Relaxed structures: amorphous B64Si23Mg13 oxide

A learned potential made each cell by melting and quenching, and DFT then relaxed it at 0 K.

A cell of the glass, with its volume free (B26Mg5O62Si9), relaxed in r2SCAN+rVV10:
102
Lattice="11.1989 0 0 0 11.1989 0 0 0 11.1989" pbc="T T T"
B 10.37 1.709 0.13
Si 1.809 5.238 0.07
B 10.145 8.823 0.119
O 6.484 4.303 0.32
O 9.129 7.957 0.277
O 2.902 8.862 0.488
O 2.068 2.312 0.61
B 2.161 7.768 0.788
Si 5.473 3.217 1.003
B 7.234 5.203 1.034
O 11.117 9.067 1.035
O 2.295 11.021 1.136
O 6.77 6.525 1.243
O 9.951 2.175 1.385
O 4.35 6.251 1.365
B 3.015 9.902 1.374
B 5.478 6.971 1.532
O 2.277 4.988 1.618
O 8.409 4.97 1.633
Si 2.046 1.257 1.824
O 6.492 2.269 1.874
O 4.446 3.936 1.99
Mg 8.703 7.034 1.984
O 5.462 8.247 1.996
B 3.731 5.151 2.068
O 1.611 7.646 2.077
Si 0.017 8.365 2.512
O 3.782 9.834 2.503
O 0.619 1.272 2.574
B 10.671 2.022 2.616
Mg 8.448 3.197 2.575
O 10.646 6.76 2.714
O 3.18 1.668 2.872
B 4.613 8.824 2.899
B 6.65 1.389 3.002
O 9.487 8.848 2.955
Mg 1.59 5.966 3.227
O 5.562 0.715 3.495
O 7.867 1.355 3.511
O 3.477 5.521 3.509
O 10.144 2.641 3.661
O 0.703 9.131 3.791
Si 4.146 1.214 4.069
O 5.68 5.116 4.142
B 10.478 6.252 4.085
B 9.109 9.561 4.058
O 4.645 8.396 4.186
O 7.731 3.873 4.325
B 4.357 5.102 4.472
O 9.183 6.517 4.515
O 7.83 9.535 4.551
O 0.32 5.722 4.652
B 0.188 9.958 4.755
O 10.053 10.269 4.799
O 3.395 0.065 4.878
B 6.689 4.493 4.855
O 4.429 2.485 5.031
Mg 8.811 2.165 5.068
B 4.525 8.901 5.455
O 3.817 4.645 5.659
B 8.572 6.579 5.745
O 1.001 10.446 5.729
O 7.444 7.333 5.848
B 3.723 3.302 5.888
Si 7.239 8.944 5.953
Si 2.594 10.491 6.036
O 3.299 9.036 6.07
O 5.655 9.252 6.123
O 6.56 4.639 6.254
O 7.59 2.575 6.743
O 9.024 5.892 6.837
O 2.975 2.812 6.905
O 9.609 1.502 6.971
B 7.274 3.834 7.039
O 7.97 9.426 7.301
O 2.758 0.145 7.395
O 0.689 1.764 7.534
O 7.488 0.497 7.727
B 10.702 1.122 7.724
B 8.263 1.63 7.687
Si 2.286 1.644 7.784
B 8.295 5.895 8.017
O 7.81 4.436 8.234
B 7.621 10.446 8.259
O 10.565 0.116 8.65
O 7.998 6.759 8.896
O 8.533 2.308 8.984
B 8.613 3.619 9.122
O 2.72 1.864 9.31
O 7.498 10.105 9.523
Mg 8.306 8.415 9.716
O 9.422 4.387 9.904
B 10.374 10.834 9.894
O 10.217 9.465 10.06
O 2.752 4.313 10.324
O 10.86 2.62 10.449
B 10.596 3.967 10.495
Si 3.066 2.733 10.602
O 10.301 0.39 11.044
O 4.621 2.48 11.03
O 0.239 4.874 11.033
O 1.958 6.826 11.009

A cell of the glass, with its volume free (B24Mg5O59Si9), relaxed in r2SCAN+rVV10:
97
Lattice="10.9669 0 0 0 10.9669 0 0 0 10.9669" pbc="T T T"
B 0.686 5.36 0.25
O 7.52 8.327 0.166
B 8.427 3.479 0.368
B 3.94 4.929 0.35
O 0.307 6.615 0.538
Si 8.944 8.961 0.595
O 8.768 10.58 0.58
O 4.592 0.141 0.814
O 8.962 2.275 0.765
O 1.048 4.436 1.225
O 8.493 4.573 1.165
O 3.52 5.129 1.805
O 2.754 2.487 2.064
O 9.282 8.513 2.1
O 3.252 9.27 2.088
Si 2.285 4.098 2.156
O 0.934 8.991 2.323
Si 4.423 10.369 2.271
B 8.489 4.601 2.541
B 2.163 8.979 2.874
O 5.809 9.85 2.886
O 5.543 7.476 2.969
O 7.346 5.01 3.131
Si 10.495 8.742 3.139
O 3.814 0.612 3.164
B 2.934 1.628 3.179
O 9.59 4.159 3.233
Mg 4.225 6.254 3.317
B 6.177 8.559 3.354
O 1.97 4.369 3.726
O 10.614 7.288 3.913
O 2.424 8.639 4.183
O 10.22 9.921 4.157
O 2.217 1.845 4.308
B 6.703 5.402 4.256
O 7.205 8.549 4.299
B 9.66 3.458 4.392
O 5.411 4.832 4.42
O 10.874 2.998 4.839
Si 1.485 3.212 4.78
O 8.531 3.076 5.055
Mg 8.657 9.651 5.106
O 7.152 6.243 5.199
B 0.014 6.99 5.168
O 3.938 6.39 5.329
B 4.614 5.24 5.522
B 7.25 7.616 5.496
B 2.045 8.489 5.495
O 10.52 5.842 5.747
O 0.895 7.777 5.902
O 7.192 1.501 6.078
B 8.339 2.238 6.122
O 2.016 3.621 6.222
O 8.417 8.059 6.3
O 6.254 8.153 6.515
O 2.814 8.821 6.536
O 4.495 4.443 6.618
B 6.831 0.352 6.737
Mg 4.421 7.751 6.731
O 7.629 10.238 6.65
B 10.794 5.275 6.954
O 9.197 2.057 7.179
B 7.434 8.779 7.162
Si 3.23 3.679 7.285
O 10.011 4.235 7.318
O 5.633 0.3 7.391
O 3.754 2.195 7.613
B 10.176 2.912 7.647
O 0.895 5.709 7.72
Mg 1.842 7.642 7.913
Si 5.046 1.519 8.266
O 0.269 2.521 8.388
O 3.699 7.031 8.398
O 6.16 2.641 8.632
O 2.609 4.349 8.612
O 7.518 8.759 8.555
B 1.399 4.938 8.802
B 0.486 1.684 9.518
B 7.206 2.487 9.505
B 4.393 6.734 9.513
O 5.714 7.123 9.634
O 1.173 7.807 9.617
O 4.514 0.864 9.672
O 7.651 1.212 9.778
Si 6.592 8.447 9.823
O 10.33 0.942 9.888
O 0.701 4.874 9.937
O 1.632 1.65 10.146
O 7.749 3.583 10.127
O 5.529 9.681 10.064
B 0.247 7.669 10.526
B 4.95 10.793 10.488
O 3.869 6.08 10.616
O 10.12 8.509 10.584
Si 8.985 0.968 10.733
Mg 3.28 1.981 10.953
O 4.133 3.688 10.96

A cell of the glass, with its volume free (B26Mg5O62Si9), relaxed in r2SCAN+rVV10:
102
Lattice="10.8549 0 0 0 10.8549 0 0 0 10.8549" pbc="T T T"
O 2.86 4.246 0.039
O 7.33 8.874 0.045
O 5.28 3.807 0.357
B 6.601 3.79 0.435
B 5.004 10.618 0.448
O 3.997 0.665 0.466
O 0.65 1.689 0.509
B 9.943 4.565 0.535
B 8.655 8.834 0.507
O 1.615 6.069 0.631
B 0.997 7.279 0.664
O 9.49 5.699 1
Si 3.922 3.935 1.21
O 9.99 3.38 1.422
O 6.84 1.388 1.465
B 0.178 2.464 1.538
B 3.38 1.209 1.572
O 7.281 4.233 1.586
O 6.779 6.609 1.693
O 5.581 10.23 1.681
O 0.385 7.666 1.777
O 3.522 2.527 1.883
O 8.724 8.697 1.855
Mg 8.237 2.545 2.141
B 7.426 5.555 2.082
B 6.198 0.565 2.267
Mg 6.649 8.468 2.259
O 2.651 0.419 2.398
O 4.09 5.044 2.374
Mg 9.603 6.975 2.529
O 0.683 2.242 2.782
O 0.296 10.424 2.951
Si 1.294 0.78 3.234
Mg 1.069 8.653 3.213
O 8.215 5.612 3.338
O 8.911 1.178 3.401
Mg 9.185 10.033 3.359
O 2.702 7.862 3.537
O 6.008 0.714 3.624
Si 4.628 5.602 3.795
O 4.96 7.21 3.827
O 7.231 9.562 3.848
B 3.864 8.107 4.075
O 8.111 3.182 4.233
O 5.964 4.764 4.245
O 10.176 8.228 4.205
B 6.462 10.521 4.416
B 8.7 1.917 4.495
Si 7.55 4.687 4.538
O 1.636 0.861 4.812
O 4.13 9.218 4.841
O 3.533 5.304 4.959
B 10.312 8.913 5.362
O 9.672 10.162 5.38
O 3.447 2.704 5.484
O 9.01 1.558 5.78
O 6.104 10.577 5.755
Si 2.565 1.436 6
O 7.908 5.167 6.02
Si 3.33 4.197 6.106
Si 4.633 10.013 6.144
B 9.458 0.351 6.256
O 0.33 8.568 6.376
O 3.553 0.298 6.546
O 1.834 4.347 6.74
O 9.525 7.042 6.818
O 1.537 2.007 7.148
B 10.802 7.463 7.084
B 1.11 3.314 7.299
O 4.399 4.442 7.286
Si 8.401 6.012 7.321
O 4.815 9.039 7.411
O 9.633 0.163 7.586
O 10.803 3.578 7.939
O 7.177 6.949 7.878
O 2.843 7.845 7.943
O 0.698 6.803 7.994
B 4.194 8.047 8.079
B 5.343 4.146 8.211
O 7.908 1.985 8.421
B 1.999 6.883 8.436
O 5.762 2.882 8.501
O 8.985 5.031 8.453
B 6.057 6.482 8.512
Si 8.707 0.651 8.815
B 10.104 4.333 8.839
O 6.051 5.147 8.809
O 4.963 7.21 8.849
B 6.99 2.715 9.099
O 7.619 10.354 9.08
O 2.443 5.874 9.241
B 6.821 9.782 10.001
O 9.617 0.99 10.117
O 10.473 4.27 10.146
O 5.506 10.165 10.123
O 7.384 3.251 10.312
O 0.706 10.457 10.314
O 1.062 8.134 10.422
B 0.195 9.199 10.431
B 2.283 5.418 10.502
O 9.69 8.997 10.503
B 0.033 0.77 10.559

A cell of the glass, with its volume free (B24Mg5O59Si9), relaxed in r2SCAN+rVV10:
97
Lattice="10.7794 0 0 0 10.7794 0 0 0 10.7794" pbc="T T T"
Si 5.801 2.761 0.274
O 4.938 1.346 0.415
B 10.488 9.512 0.366
B 1.933 10.485 0.603
O 5.026 4.05 0.694
Si 8.672 7.491 0.722
O 0.556 10.435 0.853
B 1.68 6.115 0.984
O 7.189 2.575 1.087
Si 10.081 4.776 1.134
O 7.147 7.683 1.174
O 9.602 8.824 1.199
O 9.243 6.141 1.348
O 2.726 9.642 1.329
O 0.827 5.085 1.607
O 2.86 6.168 1.616
Mg 4.647 5.501 1.758
O 9.459 3.581 1.99
Si 8.101 2.776 2.387
B 6.983 7.329 2.547
O 8.496 1.296 2.905
O 5.901 6.608 2.872
Si 2.529 9.45 2.949
O 1.149 8.619 3.243
Mg 9.782 9.109 3.19
O 3.556 2.28 3.285
Mg 2.017 4.964 3.27
O 8.071 7.752 3.326
O 2.389 0.184 3.498
O 7.344 3.625 3.557
O 4.016 4.613 3.551
O 3.785 8.688 3.595
B 9.493 1.073 3.859
B 4.246 3.31 3.922
B 2.995 1.279 4.028
B 0.808 7.455 4.046
O 10.003 10.684 4.114
O 1.111 3.526 4.165
O 8.817 5.62 4.27
O 10.217 7.575 4.326
O 1.658 6.516 4.369
Mg 4.731 6.313 4.473
B 8.834 7.022 4.467
O 9.874 2.22 4.562
B 4.707 8.966 4.631
O 5.126 10.293 4.711
B 0.097 3.056 4.779
Si 7.719 4.591 4.8
O 5.138 2.982 4.89
O 2.965 1.477 5.384
O 6.387 5.311 5.419
O 5.092 7.981 5.418
B 6.193 10.717 5.455
O 7.31 9.955 5.633
O 8.262 7.408 5.715
B 5.506 2.351 6.021
O 6.169 1.16 6.056
O 8.321 3.77 6.074
O 10.711 3.526 6.322
O 4.327 5.455 6.346
B 2.467 0.915 6.491
Si 7.941 8.757 6.492
B 5.679 5.582 6.589
O 2.598 3.926 6.743
B 9.387 3.734 6.869
O 1 9.235 6.913
O 2.959 10.491 6.938
O 9.407 9.311 7.02
B 3.137 5.18 7.052
O 1.515 1.58 7.227
O 5.393 3.026 7.212
Si 1.306 3.184 7.299
B 10.58 8.727 7.291
B 2.211 9.508 7.475
O 6.236 6.188 7.662
O 6.98 8.463 7.778
O 2.565 5.99 7.88
B 6.035 7.509 8.014
O 9.283 3.903 8.203
O 10.584 7.598 8.172
B 5.267 2.51 8.473
O 2.732 8.805 8.554
O 4.155 1.707 8.728
O 4.869 7.835 8.67
O 0.799 3.609 8.774
B 4.13 8.928 8.931
Mg 1.696 7.111 8.998
B 10.298 3.954 9.135
B 9.923 8.044 9.32
O 6.163 2.817 9.437
O 4.569 10.026 9.559
O 10.497 9.201 9.815
O 8.875 7.43 9.885
Si 4.028 0.721 10.027
O 2.452 0.544 10.447
O 9.996 4.372 10.363
O 1.159 6.838 10.765

A cell of the glass, with its volume free (B24Mg5O59Si9), relaxed in r2SCAN+rVV10:
97
Lattice="10.8063 0 0 0 10.8063 0 0 0 10.8063" pbc="T T T"
B 0.746 3.133 0.069
Mg 5.956 3.442 0.181
B 3.611 7.749 0.211
O 10.664 2.109 0.294
O 0.514 4.421 0.544
O 0.205 7.321 0.492
Mg 7.866 8.863 0.519
O 4.438 6.828 0.694
O 2.426 8.182 0.773
O 5.422 9.637 0.834
O 4.078 2.956 0.904
O 6.771 4.858 1.185
B 1.313 7.35 1.389
O 9.345 0.642 1.536
B 10.016 1.847 1.452
B 1.511 4.718 1.453
O 7.453 7.281 1.483
O 1.911 6.015 1.695
O 2.114 3.67 2.073
O 7.509 10.148 2.157
B 3.483 3.255 2.253
Si 7.186 5.942 2.285
Si 5.852 10.072 2.311
B 8.34 0.415 2.428
Mg 3.762 6.339 2.433
O 10.025 2.691 2.53
O 0.95 7.987 2.635
O 4.266 4.461 2.74
O 5.295 0.677 2.764
O 3.6 2.244 3.254
O 8.352 5.459 3.304
O 5.808 6.043 3.293
O 5.454 8.918 3.393
O 8.179 1.162 3.559
B 5.269 4.781 3.591
B 4.591 1.448 3.677
B 1.533 7.928 3.827
Si 9.321 2.29 3.94
O 2.702 7.137 4.08
B 8.446 4.88 4.534
O 8.669 3.543 4.683
O 5.678 4.101 4.713
O 1.118 8.667 4.893
O 4.938 1.412 5.008
O 10.375 1.609 4.954
Si 5.78 8.727 4.989
O 7.156 7.925 5.193
O 9.778 7.788 5.275
O 3.928 5.384 5.525
Si 3.368 6.888 5.599
B 10.746 8.698 5.581
O 8.382 5.619 5.68
O 4.571 7.938 5.715
O 5.901 10.151 5.684
B 5.823 0.702 5.77
B 4.933 4.465 5.817
Si 8.402 7.226 5.921
B 10.708 1.974 6.246
O 0.352 3.24 6.495
O 10.635 9.621 6.567
O 6.594 1.317 6.715
O 2.324 7.003 6.819
O 8.522 10.699 6.809
B 9.881 10.702 6.884
O 5.165 4.014 7.057
O 10.555 1.06 7.231
B 7.664 0.805 7.417
B 10.643 4.11 7.404
O 8.378 7.415 7.521
O 0.471 5.299 7.586
Si 1.867 5.985 8.016
O 9.5 3.793 8.079
O 3.039 4.94 8.29
Si 4.455 4.174 8.53
B 8.911 6.737 8.577
O 7.93 1.18 8.676
B 8.507 4.267 8.892
O 4.203 2.677 9.131
O 8.25 5.618 9.08
O 10.01 7.206 9.188
O 1.534 6.809 9.377
O 7.721 3.403 9.571
O 5.387 4.898 9.588
O 0.701 9.887 9.615
B 7.477 1.992 9.687
B 10.29 9.836 9.909
B 0.311 7.071 9.979
O 6.463 8.274 9.989
O 4.064 8.639 10.002
O 1.861 2.907 10.15
O 9.077 9.72 10.169
Mg 2.443 9.84 10.337
Si 3.314 2.196 10.432
B 5.392 8.888 10.469
O 3.224 0.656 10.646
Mg 6.262 6.311 10.574
O 6.783 1.664 10.756

A cell of the glass, with its volume free (B26Mg5O62Si9), relaxed in r2SCAN+rVV10:
102
Lattice="11.0512 0 0 0 11.0512 0 0 0 11.0512" pbc="T T T"
Si 6.548 0.744 0.324
B 2.456 1.115 0.35
O 5.869 2.216 0.31
O 10.937 4.206 0.311
B 1.198 7.466 0.447
O 0.329 8.524 0.426
B 4.281 10.38 0.413
O 3.874 9.074 0.566
B 3.059 3.525 0.672
O 3.523 0.397 0.799
O 2.249 2.417 0.885
O 10.151 1.603 1.276
O 2.847 4.647 1.389
B 10.38 4.679 1.392
O 4.302 6.904 1.481
B 4.488 8.256 1.475
O 10.267 6.052 1.708
O 1.729 7.096 1.655
O 6.902 0.436 1.891
Si 2.965 6.121 2.003
O 10.775 10.504 2.332
B 10.46 0.761 2.366
B 9.565 2.455 2.383
O 9.793 3.854 2.402
O 5.278 8.895 2.413
O 8.053 2.411 2.533
B 7.376 1.263 2.843
B 9.949 6.683 2.876
O 10.451 7.932 3.138
O 10.139 1.568 3.437
Mg 8.042 4.215 3.471
Si 10.289 9.48 3.511
O 3.033 5.971 3.613
B 5.546 8.555 3.71
O 8.692 9.733 3.729
O 9.082 6.07 3.784
O 7.22 0.859 4.175
O 5.161 7.386 4.257
O 6.371 3.555 4.427
O 6.213 9.439 4.506
Si 7.525 10.336 4.623
Si 4.026 6.387 4.812
O 0.045 9.977 4.803
O 8.879 4.276 5.225
B 9.477 5.682 5.168
O 10.932 5.578 5.341
B 5.839 4.258 5.439
O 4.828 5.142 5.412
Mg 6.959 2.078 5.865
B 0.446 4.568 6.037
O 3.246 7.065 6.028
B 9.383 3.329 6.052
O 8.827 6.49 6.143
O 7.903 10.566 6.161
O 1.897 8.976 6.292
Si 0.456 9.745 6.342
O 1.76 4.428 6.359
O 8.807 2.204 6.476
O 10.675 3.531 6.525
O 6.448 3.975 6.699
B 2.252 7.722 6.676
O 5.467 1.211 6.944
O 10.381 8.694 6.887
O 0.597 0.061 7.174
O 3.753 3.024 7.344
O 4.896 9.831 7.26
B 4.744 0.119 7.415
Mg 10.545 1.724 7.545
B 8.677 6.357 7.482
B 7.98 10.285 7.497
Si 2.302 3.655 7.717
B 6.569 4.952 7.685
O 5.734 7.64 7.741
B 5.881 8.982 7.693
O 1.659 7.141 7.768
B 4.538 2.055 7.948
O 7.781 5.455 8.034
B 10.25 8.154 8.132
O 7.087 9.472 8.111
O 3.763 0.686 8.2
O 8.96 10.862 8.215
O 1.341 2.494 8.275
O 5.425 5.392 8.29
B 5.003 6.685 8.39
O 9.395 7.111 8.383
Mg 1.84 0.635 8.574
O 2.38 4.826 8.844
Si 2.373 6.417 9.041
O 5.325 2.368 9.078
O 3.891 7.009 9.1
O 10.935 8.73 9.158
O 10.138 1.57 9.472
Si 9.224 0.299 9.767
O 7.809 0.674 10.421
B 5.052 2.699 10.364
O 1.61 6.813 10.377
B 10.721 9.121 10.447
O 1.568 0.724 10.49
O 3.997 3.478 10.732
O 9.868 10.167 10.676
Mg 0.247 2.402 10.795
O 5.516 10.619 10.93
